Relaxed point defects in Ca2Ti3O8 (C2/m)

Each is one defect in a periodic cell, named by the atoms that it adds and removes. Nearby atoms may have rearranged, and its site needn't be the most stable one. Unless it was free, the lattice is the bulk crystal's, which may come from another functional.

O in place of one Ti atom (Ca12O49Ti17, charge -6), loosely relaxed in r2SCAN:
78
Lattice="3.5377 0 -9.4588 5.567 9.1045 -0.0001 5.567 -9.1045 -0.0001" pbc="T T T"
Ti 9.071 -2.934 -9.434
Ti 9.165 3.089 -9.373
O 7.686 -4.242 -8.956
Ca 5.589 -2.801 -8.858
O 7.834 -1.548 -8.884
O 13.08 1.477 -8.908
O 7.813 1.733 -8.866
O 7.772 4.398 -8.893
Ca 5.805 3.148 -8.652
O 12.777 -1.557 -8.598
Ca 11.301 0.064 -8.627
O 9.447 -6.003 -7.452
O 9.496 -2.949 -7.486
O 3.864 -0.073 -7.515
O 9.567 3.021 -7.516
Ti 8.32 -7.621 -7.316
O 9.494 0.011 -7.216
O 9.454 6.1 -7.24
Ti 8.163 -4.687 -7.102
Ti 8.208 1.408 -7.05
Ti 8.174 7.624 -7.129
Ti 8.259 -1.436 -7.035
Ti 8.209 4.745 -6.987
O 6.953 -5.966 -6.829
O 6.976 0.023 -6.799
O 6.92 -2.935 -6.639
O 12.527 0.117 -6.618
O 6.992 2.975 -6.626
O 6.964 5.945 -6.555
Ca 5.04 -0.013 -5.498
Ca 10.7 3.061 -5.473
O 3.191 1.421 -5.365
O 8.622 -4.366 -5.22
Ca 10.66 -3.015 -5.21
O 8.73 1.67 -5.194
O 8.721 4.322 -5.155
O 8.678 -1.679 -5.141
O 3.091 -1.264 -5.135
Ti 7.28 -3.033 -4.732
Ti 7.362 2.968 -4.701
Ti 7.352 -8.96 -4.649
O 5.915 4.144 -4.36
O 5.923 -4.31 -4.209
O 5.956 -1.677 -4.244
O 11.531 1.429 -4.245
O 6.043 1.593 -4.237
O 11.657 -1.231 -4.149
Ca 3.896 -2.969 -3.906
Ca 9.684 0.031 -3.915
Ca 3.893 2.946 -3.941
O 2.426 0.614 -2.929
O 7.662 -2.947 -2.798
O 7.71 2.945 -2.804
O 7.507 5.804 -2.825
O 4.864 5.794 -2.731
O 7.708 -5.806 -2.587
O 7.757 -0.009 -2.563
Ti 6.232 4.626 -2.479
Ti 6.495 -1.415 -2.372
Ti 6.462 1.425 -2.356
Ti 6.409 -4.632 -2.309
Ti 6.472 -7.547 -2.161
O 5.239 0.001 -2.22
O 5.187 -6.012 -2.052
O 10.929 0.06 -1.962
Ti 6.334 7.455 -2.04
O 5.125 -2.961 -1.885
O 5.125 2.897 -1.904
O 2.325 -1.474 -1.196
Ca 3.487 0.257 -0.871
Ca 9.037 -2.992 -0.825
Ca 8.868 3.116 -0.762
O 5.655 6.733 -0.583
O 6.848 -1.603 -0.514
O 1.613 1.537 -0.522
O 6.882 1.69 -0.489
O 6.878 4.348 -0.531
O 6.898 -4.265 -0.443

O in place of one Ti atom (Ca12O49Ti17, charge -5, atomic moments summing to 0.9 μB), loosely relaxed in r2SCAN:
78
Lattice="3.5377 0 -9.4588 5.567 9.1045 -0.0001 5.567 -9.1045 -0.0001" pbc="T T T"
Ti 9.188 3.088 -9.371
O 7.737 -4.309 -8.925
O 7.817 -1.62 -8.891
O 13.13 1.502 -8.856
O 7.836 1.734 -8.886
O 7.777 4.399 -8.907
O 13.023 -1.49 -8.763
Ca 5.754 -2.984 -8.667
Ca 11.368 0.033 -8.675
Ca 5.813 3.122 -8.63
O 9.513 -2.957 -7.485
O 9.593 3.043 -7.522
O 3.894 0.013 -7.44
O 9.499 -6.02 -7.336
O 9.515 0.01 -7.266
O 9.474 6.111 -7.313
Ti 8.297 -7.586 -7.248
Ti 8.262 7.644 -7.189
Ti 8.218 -4.688 -7.052
Ti 8.31 -1.408 -7.06
Ti 8.212 1.442 -7.039
Ti 8.207 4.75 -7.02
O 6.996 -5.973 -6.779
O 7.003 0.035 -6.808
O 6.985 6.002 -6.663
O 6.928 -2.954 -6.622
O 12.524 0.08 -6.632
O 7.028 2.997 -6.625
Ca 5.057 0.044 -5.457
Ca 10.726 3.043 -5.463
Ca 10.679 -2.991 -5.31
O 8.637 -4.325 -5.212
O 8.666 -1.656 -5.154
O 3.101 -1.279 -5.166
O 3.14 1.403 -5.188
O 8.764 1.689 -5.202
O 8.765 4.358 -5.19
Ti 7.349 -9.006 -4.694
Ti 7.284 -2.982 -4.739
Ti 7.421 3.038 -4.644
O 6.071 4.279 -4.354
O 5.931 -4.302 -4.222
O 5.946 -1.647 -4.231
O 11.574 -1.251 -4.174
O 11.579 1.407 -4.21
O 6.048 1.678 -4.215
Ca 3.924 -2.971 -3.945
Ca 9.647 0.037 -3.907
Ca 3.997 3.098 -3.94
O 4.538 5.39 -2.967
O 7.597 -2.942 -2.782
O 2.221 0.134 -2.769
O 7.754 3.001 -2.78
O 7.531 6.043 -2.787
O 7.681 -5.91 -2.673
O 7.712 0.004 -2.558
Ti 6.443 -4.662 -2.375
Ti 6.456 -1.38 -2.356
Ti 6.243 4.798 -2.385
Ti 6.431 1.475 -2.34
Ti 6.418 -7.545 -2.156
O 5.197 0.048 -2.16
O 5.184 -6.014 -2.074
Ti 6.522 7.719 -2.148
O 5.075 -2.949 -1.868
O 10.837 0.083 -1.936
O 5.19 2.962 -1.893
O 5.429 6.337 -1.41
Ca 8.876 -3.037 -0.799
Ca 8.889 3.095 -0.756
Ca 3.413 0.132 -0.733
O 1.807 -1.345 -0.59
O 1.627 1.571 -0.561
O 6.889 -4.321 -0.475
O 6.862 -1.641 -0.497
O 6.921 1.709 -0.478
O 6.923 4.389 -0.502
Ti 5.536 -2.991 -0.004
